Relaxed crystal structures

Ta3Mn2GaN (Fd-3m), relaxed in r2SCAN:
{"group": "Fd-3m", "origin": 2, "cell": {"a": 11.52}, "sites": [["Ta", "48f", 0.3154, 0.125, 0.125], ["Mn", "32e", 0.2912, 0.2912, 0.2912], ["Ga", "16d", 0.5, 0.5, 0.5], ["N", "16c", 0, 0, 0]]}

Hf3Mn2GaN (Fd-3m), relaxed in r2SCAN:
{"group": "Fd-3m", "origin": 2, "cell": {"a": 12.023}, "sites": [["Hf", "48f", 0.3109, 0.125, 0.125], ["Mn", "32e", 0.294, 0.294, 0.294], ["Ga", "16d", 0.5, 0.5, 0.5], ["N", "16c", 0, 0, 0]]}

Hf3Mn2GaN (Fd-3m), relaxed in PBEsol:
{"group": "Fd-3m", "origin": 2, "cell": {"a": 11.709}, "sites": [["Hf", "48f", 0.3155, 0.125, 0.125], ["Mn", "32e", 0.2976, 0.2976, 0.2976], ["Ga", "16d", 0.5, 0.5, 0.5], ["N", "16c", 0, 0, 0]]}

Zr3Mn2GaN (Fd-3m), relaxed in r2SCAN:
{"group": "Fd-3m", "origin": 2, "cell": {"a": 12.183}, "sites": [["Zr", "48f", 0.311, 0.125, 0.125], ["Mn", "32e", 0.2948, 0.2948, 0.2948], ["Ga", "16d", 0.5, 0.5, 0.5], ["N", "16c", 0, 0, 0]]}

Hf3Cr2GaN (Fd-3m), relaxed in r2SCAN:
{"group": "Fd-3m", "origin": 2, "cell": {"a": 12.089}, "sites": [["Hf", "48f", 0.3102, 0.125, 0.125], ["Cr", "32e", 0.2947, 0.2947, 0.2947], ["Ga", "16d", 0.5, 0.5, 0.5], ["N", "16c", 0, 0, 0]]}

Hf6CrMn3Ga2N2 (R-3m), relaxed in r2SCAN:
{"group": "R-3m", "cell": {"a": 8.534, "c": 20.785}, "sites": [["Hf", "18h", 0.1225, 0.8775, 0.1892], ["Hf", "18h", 0.8776, 0.1224, 0.063], ["Mn", "18h", 0.8907, 0.1093, 0.4022], ["Cr", "6c", 0, 0, 0.2989], ["Ga", "3b", 0, 0, 0.5], ["Ga", "9e", 0.5, 0, 0], ["N", "3a", 0, 0, 0], ["N", "9d", 0.5, 0, 0.5]]}

Nb3CrGaN (P213), relaxed in r2SCAN:
{"group": "P2_13", "cell": {"a": 7.02}, "sites": [["Nb", "12b", 0.1256, 0.2081, 0.4556], ["Cr", "4a", 0.0727, 0.0727, 0.0727], ["Ga", "4a", 0.6776, 0.6776, 0.6776], ["N", "4a", 0.3761, 0.3761, 0.3761]]}

Nb6CrGa3N2 (R32), relaxed in r2SCAN:
{"group": "R32", "cell": {"a": 9.867, "c": 12.242}, "sites": [["Nb", "18f", 0.8643, 0.8074, 0.8871], ["Nb", "9d", 0.4195, 0, 0], ["Nb", "9e", 0.8323, 0, 0.5], ["Cr", "6c", 0, 0, 0.3038], ["Ga", "18f", 0.1232, 0.7391, 0.935], ["N", "3a", 0, 0, 0], ["N", "9e", 0.2518, 0, 0.5]]}

Hf6CrMn3Ga2N2 (Ima2), relaxed in r2SCAN:
{"group": "Ima2", "cell": {"a": 8.546, "b": 12.031, "c": 8.492}, "sites": [["Hf", "4b", 0.25, 0.0623, 0.2513], ["Hf", "4b", 0.25, 0.6923, 0.25], ["Hf", "8c", 0.4343, 0.8775, 0.4376], ["Hf", "8c", 0.4354, 0.8755, 0.063], ["Cr", "4b", 0.25, 0.0513, 0.5931], ["Mn", "4b", 0.25, 0.0383, 0.904], ["Mn", "8c", 0.4126, 0.2068, 0.7467], ["Ga", "4b", 0.25, 0.2432, -0.002], ["Ga", "4a", 0, 0, 0.7448], ["N", "4b", 0.25, 0.7484, -0.0016], ["N", "4a", 0, 0, 0.248]]}

Hf6CrMn3Ga2N2 (Imma), relaxed in r2SCAN:
{"group": "Imma", "cell": {"a": 8.451, "b": 8.548, "c": 11.898}, "sites": [["Hf", "4e", 0, 0.25, 0.3136], ["Hf", "4e", 0, 0.25, 0.9369], ["Hf", "16j", 0.1924, 0.4355, 0.1207], ["Ga", "8h", 0, 0.5803, 0.2906], ["Mn", "8i", 0.1553, 0.25, 0.5449], ["Cr", "4b", 0, 0, 0.5], ["Mn", "4d", 0.25, 0.25, 0.75], ["N", "4a", 0, 0, 0], ["N", "4c", 0.25, 0.25, 0.25]]}

Hf3Mn2GaN (Imma), relaxed in r2SCAN:
{"group": "Imma", "cell": {"a": 8.448, "b": 8.536, "c": 11.896}, "sites": [["Hf", "4e", 0, 0.25, 0.3138], ["Hf", "4e", 0, 0.25, 0.9375], ["Hf", "16j", 0.1921, 0.4363, 0.1213], ["Ga", "8h", 0, 0.58, 0.2904], ["Mn", "8i", 0.1559, 0.25, 0.5458], ["Mn", "4b", 0, 0, 0.5], ["Mn", "4d", 0.25, 0.25, 0.75], ["N", "4a", 0, 0, 0], ["N", "4c", 0.25, 0.25, 0.25]]}
